Relaxed point defects in NaMgCs13Ge16 (P21/c)

Each is one defect in a periodic cell, named by the atoms that it adds and removes. Nearby atoms may have rearranged, and its site needn't be the most stable one. Unless it was free, the lattice is the bulk crystal's, which may come from another functional.

Cs in place of one Ge atom (Cs27Ge31Mg2Na2, charge -1), relaxed in r2SCAN:
62
Lattice="-0.0576 0 -13.7033 0 -13.7065 0 -13.7127 0 -0.1291" pbc="T T T"
Mg -6.951 -7.011 -13.738
Cs -0.517 -6.738 -13.677
Ge -9.567 -5.811 -13.195
Cs -3.821 -4.239 -13.167
Ge -11.041 -12.523 -13.116
Cs -3.141 -11.146 -13.017
Ge -7.512 -4.236 -12.881
Ge -13.097 -10.962 -12.741
Cs -12.993 -3.126 -11.39
Ge -11.109 -10.928 -11.154
Ge -7.891 -6.192 -11.201
Ge -9.445 -4.19 -11.243
Ge -12.676 -12.933 -11.086
Cs -7.596 -9.817 -10.727
Cs -2.542 -0.661 -10.709
Cs -4.363 -7.415 -10.46
Cs -9.269 -0.546 -10.368
Cs -11.206 -7.375 -10.134
Ge -0.919 -6.05 -9.666
Ge -2.563 -4.123 -9.606
Ge -5.851 -13.136 -9.523
Ge -4.248 -11.197 -9.426
Cs -6.211 -3.377 -9.428
Cs -0.662 -9.951 -9.318
Ge -0.606 -4.081 -7.97
Ge -6.121 -11.167 -7.763
Ge -2.589 -5.777 -7.688
Cs -10.123 -11.118 -7.562
Cs -10.296 -4.382 -7.594
Ge -4.12 -12.863 -7.528
Mg -6.822 -13.685 -6.952
Cs -13.726 -0.197 -7.027
Na -13.722 -6.808 -6.95
Ge -9.485 -0.845 -6.433
Cs -3.366 -9.243 -6.17
Ge -11.099 -7.863 -6.18
Cs -3.668 -2.683 -6.236
Ge -7.447 -2.494 -6.014
Ge -13.082 -9.563 -5.919
Cs -7.472 -9.998 -4.654
Ge -9.406 -2.406 -4.454
Cs -13.032 -3.852 -4.42
Ge -7.843 -0.419 -4.39
Ge -11.123 -9.553 -4.303
Ge -12.775 -7.642 -4.168
Cs -4.26 -13.051 -3.717
Cs -2.761 -6.338 -3.617
Cs -9.227 -6.197 -3.437
Cs -11.188 -13.011 -3.281
Ge -0.887 -0.814 -2.848
Ge -2.571 -2.708 -2.708
Cs -0.82 -10.584 -2.565
Cs -6.212 -3.563 -2.624
Ge -6.006 -7.581 -2.516
Ge -4.393 -9.525 -2.447
Ge -0.638 -2.72 -1.057
Ge -2.58 -0.968 -0.865
Cs -10.538 -9.034 -0.751
Cs -10.278 -2.372 -0.753
Cs -7.019 -11.077 -0.653
Ge -4.308 -7.963 -0.455
Na -13.607 -13.697 -0.186

Cs in place of one Ge atom (Cs27Ge31Mg2Na2, charge -3), relaxed in r2SCAN:
62
Lattice="-0.0576 0 -13.7033 0 -13.7065 0 -13.7127 0 -0.1291" pbc="T T T"
Mg -6.949 -7.241 -13.761
Cs -0.44 -6.703 -13.672
Ge -9.603 -5.892 -13.183
Cs -3.844 -4.249 -13.228
Ge -11.172 -12.561 -13.007
Cs -3.252 -11.092 -13.014
Ge -7.529 -4.351 -12.893
Ge -13.242 -10.985 -12.643
Cs -12.98 -3.111 -11.411
Ge -7.93 -6.283 -11.211
Ge -9.456 -4.235 -11.244
Ge -11.252 -10.975 -11.052
Ge -12.843 -12.956 -10.986
Cs -2.67 -0.658 -10.793
Cs -7.677 -9.945 -10.692
Cs -4.409 -7.452 -10.49
Cs -9.284 -0.549 -10.377
Cs -11.195 -7.419 -10.092
Ge -0.897 -6.039 -9.717
Ge -2.577 -4.14 -9.647
Ge -5.873 -13.138 -9.479
Cs -6.258 -3.354 -9.489
Ge -4.26 -11.22 -9.377
Cs -0.747 -9.918 -9.247
Ge -0.639 -4.093 -7.985
Ge -2.594 -5.831 -7.757
Ge -6.089 -11.195 -7.659
Cs -10.312 -4.416 -7.6
Ge -4.082 -12.91 -7.495
Cs -10.115 -11.159 -7.47
Na -13.702 -6.8 -6.968
Cs -0.096 -0.224 -7.04
Mg -6.824 -0.003 -6.925
Ge -9.517 -0.912 -6.493
Cs -3.715 -2.738 -6.254
Cs -3.397 -9.235 -6.137
Ge -11.074 -7.86 -6.15
Ge -7.478 -2.541 -6.068
Ge -13.087 -9.528 -5.89
Cs -7.463 -9.865 -4.631
Cs -12.969 -3.796 -4.451
Ge -9.399 -2.408 -4.46
Ge -7.846 -0.423 -4.411
Ge -11.138 -9.533 -4.256
Ge -12.76 -7.596 -4.154
Cs -4.26 -13.034 -3.72
Cs -2.64 -6.288 -3.682
Cs -11.131 -13.024 -3.259
Cs -9.211 -6.19 -3.343
Ge -0.831 -0.806 -2.852
Ge -2.516 -2.703 -2.75
Ge -5.878 -7.451 -2.577
Cs -6.208 -3.464 -2.592
Cs -0.822 -10.585 -2.54
Ge -4.33 -9.45 -2.488
Ge -0.59 -2.726 -1.081
Ge -2.572 -0.986 -0.901
Cs -6.986 -11.413 -0.774
Cs -10.139 -2.32 -0.721
Cs -10.581 -9.147 -0.648
Ge -4.19 -7.864 -0.533
Na -13.659 -13.699 -0.164

Cs in place of one Ge atom (Cs27Ge31Mg2Na2, charge +2, atomic moments summing to 0.3 μB), relaxed in r2SCAN:
62
Lattice="-0.0576 0 -13.7033 0 -13.7065 0 -13.7127 0 -0.1291" pbc="T T T"
Mg -6.751 -6.839 -13.754
Na -13.485 -13.642 -13.667
Cs -6.716 -0.022 -13.695
Ge -9.401 -5.9 -13.342
Cs -3.556 -4.234 -13.065
Cs -3.106 -11.105 -12.939
Ge -7.401 -4.208 -12.947
Ge -10.745 -12.658 -12.845
Ge -11.929 -10.755 -11.909
Ge -9.366 -4.32 -11.373
Ge -7.767 -6.246 -11.277
Cs -12.925 -3.007 -11.199
Cs -7.616 -10.063 -11.118
Ge -12.528 -12.852 -10.858
Cs -2.493 -0.638 -10.521
Cs -4.305 -7.41 -10.343
Cs -11.106 -7.425 -10.111
Cs -9.297 -0.826 -10.01
Ge -0.819 -6.017 -9.613
Ge -5.88 -13.156 -9.543
Ge -2.481 -4.112 -9.525
Ge -4.316 -11.17 -9.442
Cs -6.105 -3.469 -9.381
Cs -0.723 -9.888 -9.168
Ge -6.254 -11.145 -7.852
Ge -0.542 -4.067 -7.875
Cs -10.095 -11.086 -7.62
Ge -2.508 -5.781 -7.625
Ge -4.191 -12.801 -7.528
Cs -10.227 -4.419 -7.549
Cs -13.6 -0.134 -6.953
Mg -6.778 -13.683 -6.899
Na -13.628 -6.79 -6.92
Ge -9.401 -0.811 -6.263
Cs -3.477 -9.21 -6.204
Ge -11.033 -7.886 -6.202
Cs -3.576 -2.603 -6.219
Ge -7.385 -2.523 -6.018
Ge -13.038 -9.53 -5.836
Cs -7.387 -10.346 -4.405
Cs -12.936 -3.672 -4.417
Ge -9.278 -2.47 -4.376
Ge -11.017 -9.53 -4.287
Ge -7.655 -0.536 -4.282
Ge -12.618 -7.563 -4.145
Cs -4.082 -13.027 -3.694
Cs -2.456 -6.196 -3.678
Cs -9.133 -6.217 -3.587
Cs -11 -13.009 -3.237
Cs -6.029 -3.661 -2.723
Ge -2.441 -2.542 -2.598
Ge -0.744 -0.65 -2.641
Ge -5.778 -7.522 -2.549
Cs -0.516 -10.496 -2.446
Ge -4.145 -9.418 -2.434
Cs -9.801 -9.37 -0.877
Ge -0.528 -2.615 -0.928
Ge -6.058 -9.502 -0.802
Cs -10.356 -2.487 -0.799
Ge -2.47 -0.87 -0.678
Ge -4.07 -7.766 -0.525
Cs -13.314 -6.371 -0.234

Cs in place of one Ge atom (Cs27Ge31Mg2Na2, charge -2, atomic moments summing to 0.1 μB), relaxed in r2SCAN:
62
Lattice="-0.0576 0 -13.7033 0 -13.7065 0 -13.7127 0 -0.1291" pbc="T T T"
Mg -6.944 -7.169 -13.754
Cs -0.432 -6.7 -13.681
Ge -9.602 -5.881 -13.182
Cs -3.83 -4.263 -13.218
Ge -11.142 -12.562 -13.023
Cs -3.206 -11.137 -13.007
Ge -7.522 -4.342 -12.9
Ge -13.194 -10.98 -12.662
Cs -12.988 -3.117 -11.411
Ge -7.922 -6.274 -11.209
Ge -9.446 -4.234 -11.248
Ge -11.216 -10.976 -11.061
Ge -12.81 -12.958 -11.01
Cs -2.656 -0.673 -10.779
Cs -7.657 -9.93 -10.737
Cs -4.39 -7.443 -10.485
Cs -9.296 -0.561 -10.361
Cs -11.207 -7.411 -10.101
Ge -0.91 -6.052 -9.698
Ge -2.572 -4.14 -9.629
Ge -5.878 -13.132 -9.496
Cs -6.244 -3.365 -9.486
Ge -4.267 -11.209 -9.4
Cs -0.728 -9.931 -9.26
Ge -0.619 -4.096 -7.985
Ge -6.116 -11.178 -7.704
Ge -2.586 -5.814 -7.726
Cs -10.288 -4.407 -7.594
Ge -4.116 -12.884 -7.508
Cs -10.128 -11.15 -7.493
Na -13.703 -6.803 -6.954
Cs -0.083 -0.226 -7.03
Mg -6.834 -13.698 -6.936
Ge -9.513 -0.894 -6.459
Cs -3.702 -2.723 -6.254
Cs -3.395 -9.237 -6.145
Ge -11.078 -7.86 -6.143
Ge -7.468 -2.518 -6.039
Ge -13.083 -9.535 -5.883
Cs -7.475 -9.895 -4.655
Cs -12.992 -3.8 -4.449
Ge -9.401 -2.414 -4.446
Ge -7.856 -0.42 -4.402
Ge -11.135 -9.535 -4.251
Ge -12.761 -7.603 -4.146
Cs -4.258 -13.057 -3.723
Cs -2.669 -6.303 -3.65
Cs -9.217 -6.186 -3.358
Cs -11.168 -13.028 -3.264
Ge -0.855 -0.807 -2.854
Ge -2.538 -2.704 -2.748
Ge -5.918 -7.512 -2.561
Cs -6.204 -3.494 -2.599
Cs -0.813 -10.581 -2.529
Ge -4.35 -9.485 -2.482
Ge -0.612 -2.728 -1.082
Ge -2.582 -0.99 -0.894
Cs -6.997 -11.299 -0.77
Cs -10.546 -9.133 -0.66
Cs -10.175 -2.333 -0.721
Ge -4.224 -7.918 -0.512
Na -13.659 -13.699 -0.173

Na in place of one Ge atom (Cs26Ge31Mg2Na3, charge +1, atomic moments summing to 0.6 μB), relaxed in r2SCAN:
62
Lattice="-0.0576 0 -13.7033 0 -13.7065 0 -13.7127 0 -0.1291" pbc="T T T"
Na -13.766 -0.191 -13.78
Ge -9.514 -5.868 -13.324
Cs -4.541 -11.975 -13.187
Cs -3.608 -4.372 -13.196
Ge -11.389 -12.506 -13
Ge -7.452 -4.25 -12.928
Na -0.066 -10.666 -12.452
Ge -9.424 -4.28 -11.366
Ge -7.893 -6.272 -11.267
Cs -13.015 -3.106 -11.329
Cs -7.657 -10.07 -11.115
Ge -11.35 -10.948 -11.038
Ge -12.881 -12.947 -10.915
Cs -2.611 -0.727 -10.568
Cs -4.363 -7.492 -10.434
Cs -9.362 -0.561 -10.338
Cs -11.128 -7.449 -9.976
Ge -0.878 -6.15 -9.67
Ge -2.544 -4.239 -9.622
Ge -5.897 -13.175 -9.52
Cs -6.197 -3.415 -9.48
Ge -4.344 -11.193 -9.445
Cs -0.819 -10.012 -8.873
Ge -0.595 -4.167 -7.98
Ge -6.298 -11.161 -7.854
Ge -2.563 -5.868 -7.691
Cs -10.24 -4.435 -7.633
Ge -4.224 -12.784 -7.496
Cs -10.139 -11.074 -7.474
Cs -13.586 -0.317 -7.065
Mg -6.869 -0.003 -6.973
Na -13.689 -6.824 -6.876
Ge -9.518 -0.907 -6.46
Cs -3.654 -2.675 -6.352
Cs -3.761 -9.116 -6.203
Ge -7.458 -2.537 -6.058
Ge -11.1 -7.858 -6.042
Ge -13.083 -9.514 -5.719
Cs -12.938 -3.763 -4.547
Ge -9.409 -2.468 -4.481
Cs -7.524 -10.315 -4.401
Ge -7.87 -0.478 -4.428
Ge -11.11 -9.506 -4.119
Ge -12.721 -7.566 -4.008
Cs -4.301 -13.155 -3.728
Cs -2.493 -6.274 -3.693
Cs -9.153 -6.19 -3.496
Cs -11.161 -13.029 -3.275
Ge -2.504 -2.727 -2.82
Ge -0.868 -0.795 -2.829
Cs -0.816 -10.666 -2.595
Ge -5.729 -7.374 -2.558
Cs -6.159 -3.39 -2.622
Ge -4.359 -9.487 -2.466
Ge -0.579 -2.784 -1.165
Ge -6.374 -9.378 -0.971
Ge -2.578 -1.118 -0.868
Cs -10.182 -2.263 -0.77
Cs -10.02 -9.384 -0.655
Ge -4.179 -7.972 -0.467
Cs -13.294 -6.307 -0.342
Mg -6.794 -6.82 -0.065

Na in place of one Ge atom (Cs26Ge31Mg2Na3, charge +3), relaxed in r2SCAN:
62
Lattice="-0.0576 0 -13.7033 0 -13.7065 0 -13.7127 0 -0.1291" pbc="T T T"
Cs -13.677 -6.604 -13.682
Mg -7.005 -6.562 -13.506
Ge -11.032 -12.593 -13.317
Cs -3.162 -11.354 -13.051
Ge -9.588 -5.8 -13.103
Ge -13.011 -10.967 -12.9
Cs -3.703 -4.198 -12.937
Ge -7.566 -4.059 -12.705
Ge -12.604 -12.984 -11.272
Ge -11.021 -11 -11.326
Cs -7.402 -10.166 -11.279
Cs -13.045 -3.086 -11.254
Ge -9.516 -4.249 -11.155
Ge -7.888 -6.147 -11.036
Cs -2.584 -0.76 -10.743
Cs -9.179 -0.559 -10.498
Cs -4.438 -7.426 -10.09
Cs -11.117 -7.5 -9.968
Ge -5.783 -13.154 -9.55
Ge -0.916 -6.084 -9.612
Ge -4.125 -11.256 -9.496
Ge -2.559 -4.146 -9.456
Cs -0.535 -9.998 -9.449
Cs -6.201 -3.308 -9.206
Ge -6.062 -11.08 -7.92
Ge -0.554 -4.136 -7.897
Cs -10.103 -11.088 -7.7
Ge -2.52 -5.827 -7.568
Ge -4.1 -12.844 -7.537
Cs -10.211 -4.317 -7.468
Cs -0.179 -0.297 -7.288
Mg -6.774 -13.576 -6.975
Na -13.575 -6.832 -6.974
Ge -9.401 -0.799 -6.431
Cs -3.087 -9.41 -6.311
Cs -3.588 -2.631 -6.189
Ge -10.96 -7.834 -6.111
Ge -12.957 -9.513 -5.874
Ge -7.305 -2.284 -5.694
Cs -7.526 -10.005 -4.853
Cs -12.977 -3.715 -4.447
Ge -7.915 -0.07 -4.397
Ge -9.382 -2.173 -4.315
Ge -11.037 -9.488 -4.214
Ge -12.678 -7.557 -4.137
Cs -11.639 -13.006 -3.876
Cs -2.497 -6.2 -3.798
Cs -4.244 -13.033 -3.748
Cs -9.249 -6.06 -3.436
Ge -1.043 -0.883 -2.833
Ge -2.669 -2.812 -2.651
Cs -0.625 -10.492 -2.511
Ge -4.355 -9.28 -2.323
Cs -6.255 -2.782 -2.188
Ge -6.492 -8.367 -1.769
Na -8.8 -13.012 -1.627
Ge -0.728 -2.761 -1.022
Cs -10.679 -2.562 -0.784
Ge -2.701 -1.051 -0.833
Cs -10.215 -9.143 -0.74
Ge -4.436 -7.76 -0.44
Na -13.665 -0.003 -0.295

Na in place of one Ge atom (Cs26Ge31Mg2Na3, charge -1, atomic moments summing to 0.5 μB), relaxed in r2SCAN:
62
Lattice="-0.0576 0 -13.7033 0 -13.7065 0 -13.7127 0 -0.1291" pbc="T T T"
Mg -6.919 -6.992 -13.714
Ge -9.575 -5.958 -13.303
Cs -3.637 -11.478 -13.133
Ge -11.141 -12.741 -12.955
Cs -3.695 -4.17 -13.038
Ge -7.534 -4.357 -12.902
Ge -13.11 -11.033 -12.741
Cs -7.526 -10.365 -11.361
Ge -9.54 -4.334 -11.359
Cs -13.101 -3.074 -11.344
Ge -8 -6.335 -11.223
Ge -11.186 -11.047 -11.075
Ge -12.841 -12.961 -10.98
Cs -2.557 -0.646 -10.538
Cs -9.379 -0.655 -10.256
Cs -11.275 -7.516 -10.145
Cs -4.703 -7.451 -9.901
Ge -1.002 -5.991 -9.638
Cs -0.833 -9.832 -9.53
Ge -2.667 -4.108 -9.502
Cs -6.301 -3.374 -9.486
Ge -5.879 -13.22 -9.443
Ge -4.312 -11.253 -9.383
Ge -0.667 -4.016 -7.921
Ge -6.262 -11.154 -7.817
Cs -10.378 -4.435 -7.659
Cs -10.041 -11.04 -7.568
Ge -2.591 -5.736 -7.572
Ge -4.241 -12.818 -7.403
Cs -13.706 -13.574 -7.018
Na -13.7 -6.819 -7.03
Mg -6.899 -13.703 -6.916
Ge -9.568 -0.891 -6.415
Cs -3.332 -9.352 -6.165
Ge -11.104 -7.876 -6.2
Cs -3.711 -2.575 -6.226
Ge -7.535 -2.566 -6.081
Ge -13.101 -9.548 -5.92
Cs -13.028 -3.713 -4.564
Ge -9.461 -2.507 -4.477
Cs -7.503 -10.314 -4.381
Ge -7.886 -0.547 -4.394
Ge -11.148 -9.525 -4.284
Ge -12.773 -7.583 -4.217
Cs -2.566 -6.209 -3.825
Cs -4.445 -13.071 -3.496
Cs -9.201 -6.298 -3.498
Cs -11.15 -13.019 -3.208
Ge -0.935 -0.769 -2.833
Ge -2.556 -2.725 -2.727
Ge -4.315 -9.397 -2.634
Ge -5.758 -7.416 -2.602
Cs -6.211 -3.538 -2.617
Cs -0.706 -10.548 -2.448
Ge -0.577 -2.737 -1.135
Ge -6.328 -9.442 -0.999
Cs -10.267 -2.4 -0.779
Ge -2.568 -1.071 -0.82
Cs -10.071 -9.525 -0.706
Cs -13.277 -6.529 -0.421
Na -3.723 -7.925 -0.25
Na -13.705 -0.004 -0.13

Na in place of one Ge atom (Cs26Ge31Mg2Na3, charge -3), relaxed in r2SCAN:
62
Lattice="-0.0576 0 -13.7033 0 -13.7065 0 -13.7127 0 -0.1291" pbc="T T T"
Ge -9.607 -5.897 -13.221
Cs -3.781 -4.244 -13.229
Cs -3.35 -11.167 -13.058
Ge -11.248 -12.642 -12.88
Ge -7.517 -4.373 -12.898
Ge -13.278 -11.01 -12.596
Cs -13.024 -3.116 -11.419
Ge -9.463 -4.255 -11.272
Ge -7.967 -6.337 -11.248
Ge -11.324 -11.029 -10.96
Cs -7.69 -10.239 -10.989
Ge -12.958 -12.97 -10.904
Cs -2.67 -0.68 -10.707
Cs -4.456 -7.494 -10.511
Cs -9.33 -0.58 -10.309
Cs -11.219 -7.466 -10.139
Ge -0.926 -6.053 -9.719
Ge -2.605 -4.16 -9.651
Cs -6.275 -3.457 -9.474
Ge -5.851 -13.235 -9.4
Ge -4.299 -11.268 -9.336
Cs -0.812 -9.906 -9.247
Ge -0.672 -4.101 -7.988
Ge -2.625 -5.84 -7.758
Ge -6.209 -11.21 -7.719
Cs -10.377 -4.434 -7.651
Cs -10.053 -11.118 -7.473
Ge -4.162 -12.859 -7.37
Na -13.734 -6.819 -6.982
Mg -6.862 -0.039 -6.891
Cs -0.069 -0.026 -6.886
Ge -9.584 -0.932 -6.449
Cs -3.737 -2.711 -6.265
Ge -11.085 -7.867 -6.19
Cs -3.463 -9.2 -6.149
Ge -7.555 -2.596 -6.096
Ge -13.078 -9.544 -5.91
Cs -7.419 -10.013 -4.492
Cs -12.985 -3.758 -4.503
Ge -9.455 -2.492 -4.462
Ge -7.898 -0.52 -4.419
Ge -11.123 -9.523 -4.277
Ge -12.757 -7.596 -4.193
Cs -2.548 -6.185 -3.781
Cs -4.453 -13.045 -3.477
Cs -9.179 -6.253 -3.402
Cs -11.018 -12.966 -3.106
Ge -2.506 -2.657 -2.778
Ge -0.835 -0.748 -2.829
Ge -4.122 -9.294 -2.577
Ge -5.748 -7.325 -2.645
Cs -6.194 -3.489 -2.613
Cs -0.758 -10.586 -2.542
Ge -0.567 -2.733 -1.13
Na -6.4 -10.076 -0.99
Ge -2.536 -1.021 -0.86
Cs -10.15 -2.328 -0.713
Cs -10.41 -9.324 -0.598
Ge -4.045 -7.714 -0.606
Mg -6.804 -7.103 -0.107
Cs -0.33 -6.802 -0.092
Na -13.69 0 -0.129

Na in place of one Ge atom (Cs26Ge31Mg2Na3, charge +2, atomic moments summing to 0.3 μB), relaxed in r2SCAN:
62
Lattice="-0.0576 0 -13.7033 0 -13.7065 0 -13.7127 0 -0.1291" pbc="T T T"
Cs -0.089 -6.649 -13.568
Mg -6.886 -6.599 -13.508
Ge -11.028 -12.594 -13.32
Cs -3.317 -11.239 -13.126
Ge -9.53 -5.82 -13.131
Cs -3.703 -4.198 -12.953
Ge -13.002 -10.962 -12.895
Ge -7.545 -4.075 -12.721
Cs -7.352 -10.125 -11.378
Ge -12.589 -12.978 -11.265
Ge -11.003 -10.997 -11.326
Cs -13.048 -3.094 -11.275
Ge -9.503 -4.246 -11.181
Ge -7.884 -6.156 -11.055
Cs -2.597 -0.717 -10.797
Cs -9.188 -0.56 -10.472
Cs -4.431 -7.418 -10.105
Cs -11.123 -7.479 -9.989
Ge -5.797 -13.142 -9.555
Ge -0.921 -6.078 -9.6
Ge -4.135 -11.246 -9.496
Cs -0.546 -9.985 -9.46
Ge -2.54 -4.123 -9.465
Cs -6.191 -3.312 -9.235
Ge -6.078 -11.071 -7.927
Ge -0.531 -4.125 -7.902
Cs -10.047 -11.041 -7.692
Ge -4.11 -12.834 -7.54
Ge -2.515 -5.777 -7.546
Cs -10.221 -4.319 -7.478
Cs -0.161 -0.283 -7.326
Mg -6.771 -13.573 -6.966
Na -13.62 -6.836 -6.93
Ge -9.406 -0.794 -6.426
Cs -3.107 -9.382 -6.284
Cs -3.572 -2.606 -6.186
Ge -10.978 -7.809 -6.108
Ge -12.942 -9.53 -5.877
Ge -7.313 -2.293 -5.715
Cs -7.472 -10.019 -4.797
Cs -13.044 -3.772 -4.443
Ge -7.919 -0.096 -4.382
Ge -9.39 -2.197 -4.329
Ge -11.025 -9.485 -4.22
Ge -12.689 -7.572 -4.129
Cs -11.624 -12.999 -3.83
Cs -4.249 -13.01 -3.731
Cs -2.657 -6.275 -3.653
Cs -9.202 -6.115 -3.395
Ge -1.035 -0.872 -2.842
Ge -2.663 -2.797 -2.656
Cs -0.672 -10.479 -2.51
Ge -4.382 -9.362 -2.429
Cs -6.247 -2.842 -2.214
Na -8.7 -12.943 -1.572
Ge -6.456 -8.59 -1.62
Ge -0.727 -2.739 -1.021
Cs -10.667 -2.564 -0.786
Ge -2.706 -1.031 -0.849
Cs -10.208 -9.133 -0.734
Ge -4.374 -7.715 -0.434
Na -13.703 -13.675 -0.283

Mg in place of one Cs atom (Cs25Ge32Mg3Na2, charge +1), relaxed in r2SCAN:
62
Lattice="-0.0576 0 -13.7033 0 -13.7065 0 -13.7127 0 -0.1291" pbc="T T T"
Cs -13.763 -6.895 -13.676
Mg -6.895 -6.747 -13.692
Ge -11.131 -12.442 -13.479
Cs -3.816 -11.393 -13.103
Ge -9.522 -5.859 -13.115
Cs -3.68 -4.235 -13.104
Ge -13.373 -10.856 -13.034
Ge -7.489 -4.151 -12.891
Ge -11.132 -10.518 -11.76
Ge -12.549 -12.59 -11.374
Cs -7.575 -10.033 -11.325
Cs -12.961 -3.133 -11.333
Ge -9.372 -4.181 -11.233
Ge -7.778 -6.127 -11.149
Cs -2.486 -0.638 -10.651
Cs -9.209 -0.475 -10.506
Cs -4.34 -7.439 -10.332
Cs -10.996 -7.382 -10.067
Ge -0.739 -6.152 -9.587
Ge -5.795 -13.122 -9.542
Ge -2.393 -4.229 -9.511
Cs -6.083 -3.3 -9.482
Ge -4.229 -11.162 -9.371
Cs -0.648 -9.943 -9.314
Ge -0.44 -4.21 -7.857
Ge -6.222 -11.136 -7.841
Ge -2.421 -5.902 -7.609
Ge -4.181 -12.818 -7.459
Cs -10.069 -11.101 -7.528
Cs -10.156 -4.518 -7.548
Mg -6.828 -13.695 -6.998
Na -13.58 -7.003 -6.816
Ge -9.478 -0.959 -6.571
Cs -0.365 -0.167 -6.601
Cs -3.665 -2.777 -6.266
Cs -3.551 -9.219 -6.172
Ge -7.39 -2.53 -6.098
Ge -11.05 -8.024 -5.638
Ge -13.053 -9.757 -5.522
Ge -9.372 -2.522 -4.577
Ge -7.907 -0.478 -4.493
Cs -12.934 -3.894 -4.417
Cs -7.539 -10.288 -4.271
Ge -11.149 -9.78 -3.838
Ge -12.864 -7.819 -3.823
Cs -4.496 -13.135 -3.578
Cs -2.519 -6.259 -3.632
Cs -11.273 -13.312 -3.498
Cs -9.351 -6.345 -3.045
Ge -0.982 -0.86 -2.905
Ge -2.603 -2.779 -2.714
Cs -6.24 -3.405 -2.62
Cs -1.15 -10.804 -2.541
Ge -4.422 -9.294 -2.49
Ge -5.822 -7.217 -2.524
Mg -11.364 -10.098 -1.108
Ge -0.62 -2.74 -1.115
Ge -6.393 -9.265 -0.948
Ge -2.612 -1.04 -0.88
Cs -10.255 -2.41 -0.842
Ge -4.216 -7.778 -0.488
Na -13.707 -13.704 -0.299

Mg in place of one Ge atom (Cs26Ge31Mg3Na2, charge +2), relaxed in r2SCAN:
62
Lattice="-0.0576 0 -13.7033 0 -13.7065 0 -13.7127 0 -0.1291" pbc="T T T"
Ge -9.586 -5.932 -13.328
Cs -3.746 -4.215 -13.151
Cs -3.754 -11.384 -13.149
Mg -13.145 -10.381 -12.982
Ge -11.422 -12.611 -12.78
Ge -7.531 -4.305 -12.849
Cs -13.037 -3.294 -11.364
Ge -7.952 -6.438 -11.31
Ge -9.488 -4.453 -11.295
Cs -7.584 -10.245 -11.183
Ge -11.445 -11.101 -10.824
Ge -12.325 -13.344 -10.588
Cs -4.342 -7.527 -10.548
Cs -2.493 -0.675 -10.494
Cs -8.936 -0.956 -10.244
Cs -11.219 -7.484 -10.027
Ge -2.587 -4.181 -9.652
Ge -0.956 -6.116 -9.606
Ge -5.76 -13.25 -9.432
Ge -4.305 -11.201 -9.405
Cs -6.215 -3.842 -9.266
Cs -0.875 -9.895 -9.093
Ge -6.282 -11.17 -7.859
Ge -0.733 -4.078 -7.938
Ge -2.694 -5.802 -7.701
Cs -10.417 -4.363 -7.621
Cs -10.086 -11.073 -7.454
Ge -4.176 -12.707 -7.38
Mg -6.847 -13.69 -6.92
Na -0.082 -6.791 -6.801
Cs -13.651 -0.171 -6.848
Ge -9.56 -0.848 -6.436
Cs -3.725 -2.561 -6.309
Cs -3.697 -9.11 -6.249
Ge -11.139 -7.805 -6.142
Ge -7.538 -2.522 -6.06
Ge -13.106 -9.513 -5.889
Cs -7.514 -10.253 -4.463
Cs -12.997 -3.765 -4.505
Ge -9.471 -2.421 -4.468
Ge -7.893 -0.459 -4.418
Ge -11.149 -9.472 -4.254
Ge -12.848 -7.583 -4.171
Cs -2.66 -6.128 -3.776
Cs -9.274 -6.122 -3.56
Cs -4.431 -13.061 -3.541
Cs -11.153 -12.979 -3.253
Cs -0.951 -10.604 -2.79
Ge -2.567 -2.601 -2.762
Ge -0.848 -0.767 -2.81
Ge -4.367 -9.318 -2.58
Ge -5.924 -7.347 -2.636
Cs -6.247 -3.373 -2.591
Ge -0.634 -2.772 -1.124
Ge -6.28 -9.376 -0.966
Cs -9.883 -9.374 -0.828
Cs -10.284 -2.433 -0.772
Ge -2.554 -1.025 -0.787
Ge -4.213 -7.742 -0.634
Cs -13.618 -6.479 -0.485
Mg -6.842 -6.81 -0.108
Na -13.673 -0.145 -0.144

Ge in place of one Cs atom (Cs25Ge33Mg2Na2, charge +1), relaxed in r2SCAN:
62
Lattice="-0.0576 0 -13.7033 0 -13.7065 0 -13.7127 0 -0.1291" pbc="T T T"
Mg -6.91 -6.841 -13.76
Ge -10.941 -10.108 -13.561
Ge -9.552 -5.939 -13.226
Cs -3.629 -4.29 -13.2
Ge -11.082 -12.595 -13.119
Cs -3.736 -11.408 -13.111
Ge -7.499 -4.261 -12.906
Ge -13.213 -10.949 -12.764
Cs -13.061 -3.234 -11.399
Cs -7.524 -10.091 -11.287
Ge -9.441 -4.29 -11.312
Ge -7.884 -6.265 -11.218
Ge -12.692 -12.836 -11.142
Ge -11.145 -10.901 -11.107
Cs -2.576 -0.677 -10.545
Cs -4.396 -7.446 -10.431
Cs -9.145 -0.712 -10.28
Cs -11.175 -7.388 -10.082
Ge -0.939 -6.068 -9.67
Ge -2.594 -4.16 -9.639
Ge -5.825 -13.161 -9.466
Ge -4.289 -11.172 -9.379
Cs -6.18 -3.489 -9.432
Cs -0.858 -9.79 -9.249
Ge -0.664 -4.082 -7.979
Ge -6.248 -11.126 -7.812
Ge -2.641 -5.781 -7.705
Cs -10.281 -4.461 -7.575
Cs -10.021 -11.045 -7.489
Ge -4.188 -12.761 -7.417
Mg -6.845 -13.673 -6.93
Na -0.059 -6.806 -6.858
Cs -0.243 -13.561 -6.503
Ge -9.535 -0.866 -6.453
Cs -3.708 -2.63 -6.302
Cs -3.588 -9.15 -6.173
Ge -11.195 -7.918 -6.172
Ge -7.486 -2.519 -6.114
Ge -13.197 -9.608 -5.934
Cs -12.989 -3.746 -4.59
Ge -9.419 -2.492 -4.522
Ge -7.864 -0.51 -4.422
Ge -11.272 -9.588 -4.258
Cs -7.595 -10.321 -4.249
Ge -12.897 -7.645 -4.239
Cs -2.563 -6.168 -3.703
Cs -4.424 -13.066 -3.528
Cs -11.062 -13 -3.256
Cs -9.385 -6.565 -3.256
Ge -2.531 -2.629 -2.769
Ge -0.874 -0.719 -2.836
Cs -6.231 -3.488 -2.669
Ge -5.809 -7.334 -2.574
Cs -0.779 -10.552 -2.516
Ge -4.322 -9.354 -2.496
Ge -0.557 -2.735 -1.174
Ge -6.308 -9.37 -0.957
Cs -10.266 -2.526 -0.891
Ge -2.539 -1.031 -0.822
Ge -4.192 -7.798 -0.522
Cs -13.157 -6.897 -0.476
Na -13.661 -0.053 -0.25
